Al2SSe2 (Imm2)

Al2SSe2 was modelled from Ga2SSe2 (Imm2; itself a constructed crystal) by replacing Ga by Al.

Method
We optimised the atoms and lattice with plane-wave r2SCAN in our DFT code, keeping the symmetry. We then ran the hybrid HSE06 (VASP) on the result. For comparison we relaxed it with PBEsol (VASP).

Computing times, on virtual CPUs of a shared AMD EPYC server
Method | k-points | One run
r2SCAN (our DFT code) | 7×7×7 | 45 s on 1 CPU
PBEsol (VASP) | 7×7×7 | not given
r2SCAN+D4 (our DFT code) | 7×7×7 | 26 s on 1 CPU
TASK (VASP) | 7×7×7 | not given
DD-PBE0 (our DFT code) | 4×4×4 | 54 s on 1 CPU
HSE06 (VASP) | 4×4×4 | not given
One run is the wall time to compute the 5-atom cell from scratch, at fixed geometry with those k-points, plus any analysis of its bands, orbitals and charges, which differs between methods. One run of DD-PBE0 (our DFT code) leaves out the run for its permittivity.

The formation energy's elemental references include the S8 molecule. For the thermal conductivity, force constants were fitted to randomly displaced supercells, with k-meshes of their own, for the phonons' Boltzmann equation with three-phonon, four-phonon and isotope scattering. The crystal is perfect, ordered and at its 0 K volume, and conduction and scattering by electrons are left out. With r2SCAN or PBEsol, half of about 90 measured crystals came within a fifth and nine in ten within a factor of 2, not counting the softest and most anharmonic, for which no value is given. A random alloy can conduct several times less than an ordered one, and tens of times less if its masses differ widely. A learned potential lacks long-range dipole forces, and is typically 10 to 25% from DFT.

Structure
The crystal is orthorhombic, Imm2 (No. 44), with a = 3.831 Å, b = 11.411 Å, c = 5.576 Å. Its sites are S 2a (0, 0, 0.224); Al 4d (0, 0.1563, 0.998); Se 4d (0, 0.3364, 0.230).

Properties
Property | Method and value
Band gap (eV) | r2SCAN gives 2.75, HSE06 gives 3.30, PBEsol gives 2.09
Formation energy (eV/atom) | r2SCAN gives −1.087, PBEsol gives −0.879
Volume per atom (Å³) | r2SCAN gives 24.38, PBEsol gives 23.65
Mean lattice thermal conductivity at 300 K (W/(m K)) | r2SCAN gives 13.0, PBEsol gives 9.5

In r2SCAN the gap is direct; the valence edge is mainly S p; the conduction edge is mainly Al p.

Stability
At 0 K, r2SCAN finds no imaginary vibration at the zone centre.